Relaxed crystal structures

NbBi2Sb (P4/nmm), relaxed in r2SCAN+rVV10:
{"group": "P4/nmm", "origin": 2, "cell": {"a": 3.395, "c": 19.109}, "sites": [["Nb", "2c", 0.25, 0.25, 0.1848], ["Bi", "2c", 0.25, 0.25, 0.5834], ["Bi", "2c", 0.25, 0.25, 0.9195], ["Sb", "2c", 0.25, 0.25, 0.7379]]}

NbBi2Sb (C2/m), relaxed in r2SCAN+rVV10:
{"group": "C2/m", "cell": {"a": 10.232, "b": 3.787, "c": 11.259, "beta": 100.07}, "sites": [["Nb", "4i", 0.9491, 0, 0.118], ["Sb", "4i", 0.6534, 0, 0.0756], ["Bi", "4i", 0.3679, 0, 0.2875], ["Bi", "4i", 0.1029, 0, 0.3867]]}

NbBi2Sb (Cm), relaxed in r2SCAN+rVV10:
{"group": "Cm", "cell": {"a": 14.664, "b": 3.406, "c": 24.135, "beta": 102.7}, "sites": [["Nb", "2a", 0, 0, 0], ["Nb", "2a", 0.6579, 0, 0.9831], ["Nb", "2a", 0.3421, 0, 0.0152], ["Nb", "2a", 0.5625, 0, 0.0913], ["Nb", "2a", 0.4378, 0, 0.9086], ["Sb", "2a", 0.2063, 0, 0.0798], ["Sb", "2a", 0.7934, 0, 0.9182], ["Sb", "2a", 0.9185, 0, 0.1096], ["Sb", "2a", 0.08, 0, 0.8891], ["Sb", "2a", 0.6115, 0, 0.213], ["Bi", "2a", 0.7598, 0, 0.3188], ["Bi", "2a", 0.9198, 0, 0.4426], ["Bi", "2a", 0.0673, 0, 0.5545], ["Bi", "2a", 0.2266, 0, 0.6779], ["Bi", "2a", 0.3817, 0, 0.7841], ["Bi", "2a", 0.4465, 0, 0.264], ["Bi", "2a", 0.5934, 0, 0.3801], ["Bi", "2a", 0.7535, 0, 0.5032], ["Bi", "2a", 0.9082, 0, 0.6231], ["Bi", "2a", 0.0556, 0, 0.7415]]}

NbBi2Sb (P-1), relaxed in r2SCAN+rVV10:
{"group": "P-1", "cell": {"a": 7.504, "b": 7.137, "c": 44.159, "alpha": 89.05, "beta": 92.91, "gamma": 76.21}, "sites": [["Nb", "2i", 0.0215, 0.1126, 0.0827], ["Nb", "2i", 0.0207, 0.6097, 0.0824], ["Nb", "2i", 0.3389, 0.2829, 0.0731], ["Nb", "2i", 0.3389, 0.7823, 0.0737], ["Nb", "2i", 0.093, 0.3433, 0.1325], ["Nb", "2i", 0.0905, 0.8328, 0.1308], ["Nb", "2i", 0.7018, 0.4426, 0.0929], ["Nb", "2i", 0.7012, 0.9379, 0.0932], ["Nb", "2i", 0.9454, 0.3841, 0.0311], ["Nb", "2i", 0.9451, 0.8867, 0.0308], ["Sb", "2i", 0.379, 0.0192, 0.124], ["Sb", "2i", 0.3823, 0.5143, 0.1241], ["Sb", "2i", 0.8028, 0.1597, 0.1401], ["Sb", "2i", 0.7993, 0.6603, 0.142], ["Sb", "2i", 0.6635, 0.2043, 0.0431], ["Sb", "2i", 0.6634, 0.7055, 0.0428], ["Sb", "2i", 0.2454, 0.0604, 0.0259], ["Sb", "2i", 0.244, 0.5615, 0.0259], ["Sb", "2i", 0.1832, 0.8534, 0.1932], ["Sb", "2i", 0.1332, 0.263, 0.1986], ["Bi", "2i", 0.7296, 0.2712, 0.2081], ["Bi", "2i", 0.6036, 0.7151, 0.2059], ["Bi", "2i", 0.994, 0.7078, 0.2435], ["Bi", "2i", 0.4239, 0.1599, 0.2515], ["Bi", "2i", 0.8711, 0.0976, 0.2752], ["Bi", "2i", 0.3869, 0.5712, 0.2761], ["Bi", "2i", 0.8142, 0.5357, 0.306], ["Bi", "2i", 0.2699, 0.013, 0.31], ["Bi", "2i", 0.7013, 0.9466, 0.3347], ["Bi", "2i", 0.2244, 0.4333, 0.3344], ["Bi", "2i", 0.6583, 0.3781, 0.3614], ["Bi", "2i", 0.1093, 0.8419, 0.3695], ["Bi", "2i", 0.5417, 0.7883, 0.3945], ["Bi", "2i", 0.0362, 0.2608, 0.3999], ["Bi", "2i", 0.4771, 0.2027, 0.4231], ["Bi", "2i", 0.9539, 0.6817, 0.4263], ["Bi", "2i", 0.3753, 0.6328, 0.4552], ["Bi", "2i", 0.8722, 0.1143, 0.4569], ["Bi", "2i", 0.3164, 0.0525, 0.4794], ["Bi", "2i", 0.7877, 0.5188, 0.4864]]}

NbBi2Sb (P1), relaxed in r2SCAN+rVV10:
{"group": "P1", "cell": {"a": 7.665, "b": 7.625, "c": 43.824, "alpha": 71.91, "beta": 71.75, "gamma": 84.29}, "sites": [["Nb", "1a", 0, 0, 0], ["Nb", "1a", -0.0309, -0.0303, 0.0839], ["Nb", "1a", 0.0321, 0.0297, 0.9161], ["Nb", "1a", -0.0927, -0.094, 0.1709], ["Nb", "1a", 0.2993, 0.9164, 0.0316], ["Nb", "1a", 0.2731, 0.8845, 0.112], ["Nb", "1a", 0.3308, 0.9504, 0.9478], ["Nb", "1a", 0.3563, 0.9834, 0.8625], ["Nb", "1a", 0.0438, 0.3089, 0.0264], ["Nb", "1a", 0.0167, 0.2775, 0.1072], ["Nb", "1a", 0.0831, 0.3397, 0.9419], ["Nb", "1a", 0.122, 0.3557, 0.8568], ["Nb", "1a", 0.6704, 0.048, 0.0529], ["Nb", "1a", 0.6449, 0.0226, 0.1392], ["Nb", "1a", 0.7015, 0.0822, 0.9688], ["Nb", "1a", 0.7303, 0.1221, 0.8851], ["Nb", "1a", 0.9209, 0.6607, 0.0585], ["Nb", "1a", 0.9037, 0.6416, 0.141], ["Nb", "1a", 0.9525, 0.6916, 0.9746], ["Nb", "1a", 0.9805, 0.7198, 0.8912], ["Sb", "1a", 0.3495, 0.2378, 0.9756], ["Sb", "1a", 0.3226, 0.2092, 0.0581], ["Sb", "1a", 0.2429, 0.13, 0.1473], ["Sb", "1a", 0.3837, 0.2665, 0.8906], ["Sb", "1a", 0.452, 0.2516, 0.7968], ["Sb", "1a", 0.7608, 0.3553, 0.9953], ["Sb", "1a", 0.7179, 0.3245, 0.0808], ["Sb", "1a", 0.7631, 0.2729, 0.169], ["Sb", "1a", 0.8006, 0.3861, 0.9111], ["Sb", "1a", 0.796, 0.4677, 0.8291], ["Sb", "1a", 0.6505, 0.7614, 0.0253], ["Sb", "1a", 0.622, 0.7346, 0.1119], ["Sb", "1a", 0.4934, 0.8274, 0.2113], ["Sb", "1a", 0.6816, 0.7968, 0.9409], ["Sb", "1a", 0.6965, 0.8223, 0.8595], ["Sb", "1a", 0.2388, 0.6446, 0.0049], ["Sb", "1a", 0.2157, 0.6028, 0.0881], ["Sb", "1a", 0.1893, 0.6021, 0.171], ["Sb", "1a", 0.2719, 0.6779, 0.9205], ["Sb", "1a", 0.3082, 0.6915, 0.8373], ["Bi", "1a", 0.8844, 1.0703, 0.2383], ["Bi", "1a", -0.0909, 0.0843, 0.3094], ["Bi", "1a", 0.9165, 1.0516, 0.3919], ["Bi", "1a", -0.0609, 0.0768, 0.459], ["Bi", "1a", 0.9493, 1.0402, 0.5438], ["Bi", "1a", -0.0272, 0.0658, 0.6102], ["Bi", "1a", 0.984, 1.0263, 0.6919], ["Bi", "1a", 0.0062, 0.0415, 0.7592], ["Bi", "1a", 0.0471, 0.0596, 0.8308], ["Bi", "1a", 0.3477, 0.2334, 0.1977], ["Bi", "1a", 0.284, 0.2695, 0.2755], ["Bi", "1a", 0.3179, 0.289, 0.3413], ["Bi", "1a", 0.3207, 0.2469, 0.4248], ["Bi", "1a", 0.348, 0.2768, 0.4904], ["Bi", "1a", 0.3555, 0.2341, 0.5769], ["Bi", "1a", 0.3826, 0.2622, 0.6428], ["Bi", "1a", 0.3924, 0.2107, 0.734], ["Bi", "1a", 0.7552, 0.5254, 0.2184], ["Bi", "1a", 0.7012, 0.4539, 0.306], ["Bi", "1a", 0.7231, 0.4877, 0.3715], ["Bi", "1a", 0.7294, 0.445, 0.455], ["Bi", "1a", 0.7545, 0.4741, 0.5209], ["Bi", "1a", 0.7625, 0.4342, 0.6067], ["Bi", "1a", 0.787, 0.4584, 0.6732], ["Bi", "1a", 0.8249, 0.4211, 0.7609], ["Bi", "1a", 0.0629, 0.6873, 0.2374], ["Bi", "1a", 0.1037, 0.656, 0.3329], ["Bi", "1a", 0.1291, 0.6848, 0.3984], ["Bi", "1a", 0.1353, 0.644, 0.4846], ["Bi", "1a", 0.161, 0.6722, 0.5503], ["Bi", "1a", 0.1683, 0.6274, 0.6346], ["Bi", "1a", 0.1966, 0.6595, 0.6995], ["Bi", "1a", 0.1976, 0.5969, 0.7845], ["Bi", "1a", 0.498, 0.9048, 0.2751], ["Bi", "1a", 0.5099, 0.8537, 0.3635], ["Bi", "1a", 0.5354, 0.8823, 0.4294], ["Bi", "1a", 0.5419, 0.8417, 0.5159], ["Bi", "1a", 0.5694, 0.8688, 0.5816], ["Bi", "1a", 0.5783, 0.8279, 0.6695], ["Bi", "1a", 0.6096, 0.8469, 0.736]]}

NbBi2Sb (P1), relaxed in r2SCAN+rVV10:
{"group": "P1", "cell": {"a": 7.668, "b": 7.596, "c": 40.442, "alpha": 71.3, "beta": 76.52, "gamma": 84.4}, "sites": [["Nb", "1a", 0, 0, 0], ["Nb", "1a", 0.9925, 0.0373, 0.9106], ["Nb", "1a", 0.0065, 0.9585, 0.0896], ["Nb", "1a", 0.3076, 0.9547, 0.9444], ["Nb", "1a", 0.6901, 0.0454, 0.0561], ["Nb", "1a", 0.2972, 0.991, 0.8548], ["Nb", "1a", 0.7058, 0.0102, 0.143], ["Nb", "1a", 0.0546, 0.3448, 0.9383], ["Nb", "1a", 0.9454, 0.6556, 0.0615], ["Nb", "1a", 0.0518, 0.3749, 0.8486], ["Nb", "1a", 0.9436, 0.6048, 0.1527], ["Nb", "1a", 0.685, 0.0846, 0.9666], ["Nb", "1a", 0.3131, 0.9151, 0.0341], ["Nb", "1a", 0.6741, 0.1305, 0.8776], ["Nb", "1a", 0.3246, 0.8758, 0.122], ["Nb", "1a", 0.9411, 0.6938, 0.9725], ["Nb", "1a", 0.0593, 0.3069, 0.0274], ["Nb", "1a", 0.9319, 0.7283, 0.884], ["Nb", "1a", 0.0617, 0.2593, 0.1185], ["Sb", "1a", 0.3382, 0.2396, 0.9743], ["Sb", "1a", 0.6608, 0.7603, 0.0261], ["Sb", "1a", 0.3315, 0.2771, 0.8838], ["Sb", "1a", 0.6689, 0.72, 0.1158], ["Sb", "1a", 0.7584, 0.3553, 0.995], ["Sb", "1a", 0.2414, 0.6446, 0.0053], ["Sb", "1a", 0.7552, 0.3945, 0.9056], ["Sb", "1a", 0.2399, 0.6024, 0.0956], ["Sb", "1a", 0.6543, 0.8004, 0.9367], ["Sb", "1a", 0.342, 0.2019, 0.0644], ["Sb", "1a", 0.6369, 0.8343, 0.849], ["Sb", "1a", 0.3629, 0.1685, 0.1556], ["Sb", "1a", 0.2366, 0.6825, 0.9157], ["Sb", "1a", 0.765, 0.3197, 0.0838], ["Sb", "1a", 0.2386, 0.7051, 0.8271], ["Sb", "1a", 0.743, 0.2883, 0.1742], ["Sb", "1a", 0.9774, 0.0738, 0.8262], ["Sb", "1a", 0.0224, 0.9102, 0.1761], ["Sb", "1a", 0.7155, 0.4814, 0.8188], ["Bi", "1a", 0.2965, 0.5282, 0.1826], ["Bi", "1a", 0.3711, 0.269, 0.7822], ["Bi", "1a", 0.676, 0.7204, 0.2116], ["Bi", "1a", 0.0985, 0.6138, 0.7713], ["Bi", "1a", 0.737, 0.4437, 0.7452], ["Bi", "1a", 0.8972, 0.0518, 0.7526], ["Bi", "1a", 0.4912, 0.8602, 0.7219], ["Bi", "1a", 0.2679, 0.2216, 0.7166], ["Bi", "1a", 0.0688, 0.6807, 0.6815], ["Bi", "1a", 0.8504, 0.0434, 0.6785], ["Bi", "1a", 0.641, 0.4737, 0.6556], ["Bi", "1a", 0.4395, 0.847, 0.6505], ["Bi", "1a", 0.2199, 0.2819, 0.6225], ["Bi", "1a", 1.0031, 0.6478, 0.6133], ["Bi", "1a", 0.7963, 0.0895, 0.5904], ["Bi", "1a", 0.584, 0.4574, 0.5848], ["Bi", "1a", 0.3757, 0.8938, 0.5587], ["Bi", "1a", 0.1632, 0.2604, 0.5521], ["Bi", "1a", 0.9501, 0.7022, 0.5249], ["Bi", "1a", 0.7392, 0.0703, 0.5195], ["Bi", "1a", 0.5262, 0.5049, 0.4936], ["Bi", "1a", 0.3167, 0.8735, 0.4885], ["Bi", "1a", 0.1041, 0.312, 0.4619], ["Bi", "1a", 0.8914, 0.6786, 0.4548], ["Bi", "1a", 0.6837, 0.1188, 0.4279], ["Bi", "1a", 0.4703, 0.4855, 0.4229], ["Bi", "1a", 0.2517, 0.9222, 0.4], ["Bi", "1a", 0.0483, 0.2951, 0.3906], ["Bi", "1a", 0.8315, 0.7306, 0.3646], ["Bi", "1a", 0.6148, 0.0935, 0.3585], ["Bi", "1a", 0.4318, 0.5413, 0.3329], ["Bi", "1a", 0.2049, 0.9004, 0.3291], ["Bi", "1a", 0.9648, 0.3406, 0.3079], ["Bi", "1a", 0.7863, 0.7282, 0.2913], ["Bi", "1a", 0.5228, 0.1285, 0.2619], ["Bi", "1a", 0.2199, 0.9905, 0.2348], ["Bi", "1a", 0.3309, 0.496, 0.2668], ["Bi", "1a", 0.9357, 0.3103, 0.2336]]}

NbBi2Sb (Pccm), relaxed in r2SCAN+rVV10:
{"group": "Pccm", "cell": {"a": 6.918, "b": 21.192, "c": 5.8}, "sites": [["Nb", "2e", 0, 0, 0.25], ["Nb", "2h", 0.5, 0.5, 0.25], ["Nb", "4k", 0, 0.3461, 0.25], ["Bi", "4q", 0.1466, 0.2284, 0], ["Bi", "4q", 0.1698, 0.8891, 0], ["Bi", "4q", 0.3295, 0.7168, 0], ["Bi", "4q", 0.3347, 0.0545, 0], ["Sb", "4q", 0.1529, 0.547, 0], ["Sb", "4q", 0.356, 0.3861, 0]]}
